Relaxed structures from a DFT study of interstitial H at the asymmetric 52.2° grain boundary (3 -4 0)/(2 -11 10) (Σ75) in bcc Mo

They can include metastable forms and reference structures, such as a clean host or a free molecule. Learned potentials proposed many of the starting structures, and made any amorphous part.

The boundary with its guests taken out again (Mo294), relaxed in r2SCAN:
294
Lattice="9.4523 0 0.0021 -3.1508 15.7539 0.0063 2.7935 -1.082 31.3414" pbc="T T T"
Mo 1.575 7.876 0.005
Mo 0.03 5.672 0.308
Mo 3.179 5.676 0.3
Mo 6.328 5.672 0.3
Mo 1.614 3.466 0.606
Mo 4.763 3.466 0.61
Mo 7.914 3.464 0.616
Mo 0.013 1.252 0.932
Mo 3.171 1.252 0.928
Mo 6.312 1.252 0.932
Mo -1.593 14.808 1.268
Mo 1.554 14.809 1.284
Mo 4.701 14.809 1.274
Mo -0.043 12.622 1.591
Mo 3.103 12.613 1.603
Mo 6.255 12.619 1.588
Mo -1.621 10.402 1.889
Mo 1.537 10.403 1.911
Mo 4.683 10.406 1.904
Mo 0.005 8.178 2.204
Mo 3.152 8.18 2.218
Mo 6.288 8.177 2.206
Mo 1.618 5.975 2.532
Mo 4.764 5.991 2.527
Mo 7.919 5.981 2.524
Mo 0.06 3.797 2.804
Mo 3.214 3.804 2.794
Mo 6.364 3.805 2.801
Mo 1.621 1.565 3.086
Mo 4.771 1.564 3.11
Mo 7.907 1.554 3.114
Mo -0.042 15.106 3.521
Mo 3.093 15.111 3.531
Mo 6.253 15.108 3.495
Mo -1.658 12.945 3.795
Mo 1.489 12.974 3.837
Mo 4.64 12.962 3.812
Mo 3.067 10.717 4.094
Mo 6.211 10.746 4.068
Mo -0.084 10.752 4.056
Mo 7.845 8.472 4.341
Mo 1.611 8.452 4.404
Mo 4.704 8.487 4.426
Mo 0.088 6.243 4.807
Mo 3.239 6.274 4.782
Mo 6.393 6.254 4.779
Mo 1.718 4.095 5.023
Mo 4.865 4.124 5.004
Mo 8.018 4.109 5.025
Mo 0.136 1.881 5.161
Mo 3.281 1.892 5.174
Mo 6.411 1.899 5.2
Mo -1.736 15.41 5.726
Mo 4.504 15.37 5.858
Mo 1.376 15.39 6.045
Mo 2.903 13.232 6.112
Mo -0.238 13.255 6.136
Mo 6.102 13.32 6.101
Mo 1.395 11.013 6.201
Mo 4.555 11.103 6.212
Mo 7.669 11.068 6.208
Mo -0.095 8.786 6.318
Mo 6.265 8.747 6.456
Mo 3.186 8.735 6.648
Mo 4.957 6.557 7.121
Mo 8.218 1.898 7.212
Mo 3.47 4.298 7.216
Mo 1.81 6.386 7.227
Mo 8.131 6.584 7.201
Mo 1.986 1.899 7.263
Mo 5.124 2.178 7.327
Mo 0.293 4.173 7.25
Mo 6.653 4.409 7.286
Mo 1.093 8.804 8.388
Mo 7.853 9.461 8.426
Mo 2.648 11.049 8.45
Mo 5.224 10.162 8.451
Mo -0.04 11.684 8.495
Mo 6.786 12.39 8.501
Mo 4.202 13.22 8.491
Mo 1.491 13.909 8.582
Mo -1.15 14.682 8.585
Mo 5.683 15.402 8.721
Mo 6.172 0.31 8.929
Mo 3.479 1.018 9.202
Mo 0.715 1.914 9.391
Mo 7.559 2.715 9.444
Mo 2.29 4.105 9.533
Mo 4.94 3.388 9.559
Mo 9.13 4.916 9.649
Mo 6.506 5.616 9.7
Mo 3.931 6.294 9.696
Mo 1.379 6.96 10.094
Mo 8.246 7.721 10.19
Mo 5.622 8.417 10.225
Mo 3.065 9.209 10.397
Mo 0.436 10.011 10.58
Mo 7.26 10.716 10.632
Mo 4.641 11.453 10.672
Mo 2.013 12.215 10.747
Mo -0.642 12.937 10.796
Mo 6.191 13.671 10.858
Mo 3.557 14.395 10.958
Mo 0.9 15.089 11.088
Mo 1.395 0.073 11.225
Mo 8.192 0.807 11.334
Mo 5.565 1.538 11.451
Mo 2.92 2.275 11.584
Mo 9.738 3.038 11.7
Mo 7.109 3.771 11.788
Mo 4.477 4.511 11.858
Mo 1.878 5.224 11.983
Mo 8.695 5.959 12.116
Mo 6.088 6.689 12.188
Mo 3.496 7.435 12.312
Mo 0.882 8.175 12.467
Mo 7.71 8.915 12.562
Mo 5.117 9.649 12.657
Mo 2.518 10.4 12.765
Mo -0.122 11.153 12.869
Mo 6.697 11.89 12.949
Mo 4.078 12.615 13.033
Mo 1.439 13.344 13.131
Mo -1.202 14.081 13.228
Mo 5.612 14.803 13.329
Mo 6.123 -0.226 13.438
Mo 3.491 0.509 13.552
Mo 10.297 1.237 13.66
Mo 7.66 1.97 13.767
Mo 5.035 2.708 13.875
Mo 2.413 3.445 13.979
Mo 9.234 4.18 14.087
Mo 6.606 4.915 14.193
Mo 4 5.653 14.292
Mo 1.387 6.388 14.413
Mo 8.215 7.125 14.523
Mo 5.602 7.867 14.629
Mo 2.999 8.609 14.74
Mo 0.377 9.351 14.85
Mo 7.202 10.089 14.957
Mo 4.587 10.828 15.057
Mo 1.966 11.564 15.16
Mo -0.666 12.299 15.26
Mo 6.154 13.031 15.361
Mo 3.522 13.762 15.46
Mo 0.887 14.491 15.564
Mo 1.4 -0.534 15.671
Mo 8.215 0.195 15.777
Mo 5.58 0.924 15.881
Mo 2.947 1.655 15.98
Mo 9.768 2.387 16.081
Mo 7.136 3.121 16.182
Mo 4.515 3.858 16.285
Mo 1.9 4.597 16.385
Mo 8.725 5.335 16.491
Mo 6.103 6.077 16.602
Mo 3.5 6.819 16.712
Mo 0.887 7.561 16.818
Mo 7.715 8.297 16.928
Mo 5.102 9.032 17.049
Mo 2.496 9.771 17.148
Mo -0.133 10.505 17.254
Mo 6.689 11.241 17.362
Mo 4.067 11.978 17.466
Mo 1.442 12.716 17.574
Mo -1.195 13.449 17.681
Mo 5.611 14.177 17.79
Mo 2.978 14.911 17.903
Mo 3.49 -0.117 18.012
Mo 10.304 0.605 18.113
Mo 7.662 1.342 18.21
Mo 5.024 2.071 18.308
Mo 2.405 2.796 18.392
Mo 9.224 3.533 18.472
Mo 6.584 4.285 18.576
Mo 3.985 5.036 18.684
Mo 1.392 5.77 18.779
Mo 8.22 6.511 18.875
Mo 5.606 7.251 19.029
Mo 3.014 7.997 19.153
Mo 0.406 8.727 19.225
Mo 7.224 9.462 19.358
Mo 4.625 10.175 19.483
Mo 1.993 10.914 19.553
Mo -0.636 11.648 19.642
Mo 6.182 12.411 19.757
Mo 3.537 13.148 19.89
Mo 0.91 13.878 20.007
Mo 7.707 14.613 20.117
Mo 8.202 -0.403 20.253
Mo 5.545 0.291 20.384
Mo 2.911 1.015 20.484
Mo 9.743 1.749 20.545
Mo 7.089 2.471 20.594
Mo 4.461 3.233 20.669
Mo 1.842 3.97 20.709
Mo 8.666 4.675 20.761
Mo 6.037 5.476 20.944
Mo 3.48 6.269 21.117
Mo 0.856 6.965 21.152
Mo 7.723 7.726 21.247
Mo 5.171 8.392 21.646
Mo 2.596 9.07 21.641
Mo -0.028 9.77 21.692
Mo 6.812 10.581 21.808
Mo 4.162 11.298 21.782
Mo 1.543 11.97 21.897
Mo 8.387 12.772 21.95
Mo 5.623 13.668 22.139
Mo 2.93 14.376 22.413
Mo 3.419 -0.717 22.62
Mo 10.252 0.004 22.756
Mo 7.611 0.777 22.759
Mo 2.316 2.295 22.84
Mo 9.142 3.002 22.846
Mo 4.9 1.466 22.85
Mo 6.454 3.637 22.891
Mo 3.878 4.524 22.89
Mo 1.249 5.225 22.915
Mo 8.009 5.882 22.953
Mo 3.978 12.507 24.015
Mo 0.971 8.102 24.14
Mo 7.292 8.3 24.114
Mo 2.449 10.277 24.056
Mo 5.632 10.388 24.125
Mo 8.809 10.512 24.091
Mo 0.883 12.788 24.129
Mo 7.116 12.786 24.078
Mo 4.145 8.129 24.22
Mo 5.916 5.951 24.694
Mo 2.837 5.939 24.886
Mo 9.197 5.9 25.023
Mo 1.432 3.618 25.133
Mo 4.547 3.583 25.129
Mo 7.707 3.673 25.141
Mo 3 1.366 25.24
Mo 9.34 1.431 25.206
Mo 6.199 1.454 25.229
Mo 7.726 -0.704 25.296
Mo 4.598 -0.685 25.484
Mo 10.838 -0.724 25.615
Mo 2.691 12.787 26.142
Mo 5.82 12.794 26.168
Mo 8.965 12.805 26.18
Mo 1.084 10.577 26.316
Mo 4.237 10.562 26.338
Mo 7.384 10.591 26.319
Mo 9.014 8.443 26.534
Mo 2.709 8.431 26.562
Mo 5.863 8.412 26.559
Mo 4.398 6.199 26.915
Mo 7.491 6.234 26.937
Mo 1.257 6.214 27.001
Mo 6.035 3.969 27.247
Mo 2.891 3.94 27.273
Mo 9.186 3.933 27.285
Mo 4.462 1.723 27.529
Mo 7.613 1.712 27.504
Mo 10.76 1.741 27.547
Mo 2.849 -0.422 27.847
Mo 6.009 -0.425 27.811
Mo 9.144 -0.42 27.82
Mo 1.195 13.132 28.227
Mo 4.331 13.122 28.231
Mo 7.48 13.121 28.256
Mo 2.738 10.881 28.54
Mo 5.888 10.882 28.547
Mo 9.042 10.889 28.537
Mo 1.183 8.705 28.818
Mo 4.338 8.695 28.814
Mo 7.484 8.711 28.809
Mo 2.814 6.508 29.136
Mo 5.949 6.506 29.123
Mo 9.097 6.507 29.137
Mo 4.419 4.28 29.437
Mo 7.565 4.283 29.431
Mo 10.723 4.284 29.452
Mo 5.999 2.072 29.738
Mo 2.847 2.066 29.753
Mo 9.145 2.064 29.75
Mo 4.401 -0.123 30.067
Mo 7.548 -0.123 30.057
Mo 10.695 -0.122 30.073
Mo 2.79 13.434 30.409
Mo 5.931 13.434 30.413
Mo 9.089 13.434 30.409
Mo 1.188 11.222 30.725
Mo 4.339 11.22 30.731
Mo 7.488 11.22 30.735
Mo 2.774 9.014 31.041
Mo 5.923 9.01 31.041
Mo 9.072 9.014 31.034
Mo 1.218 6.795 31.341
Mo 7.527 6.81 31.336
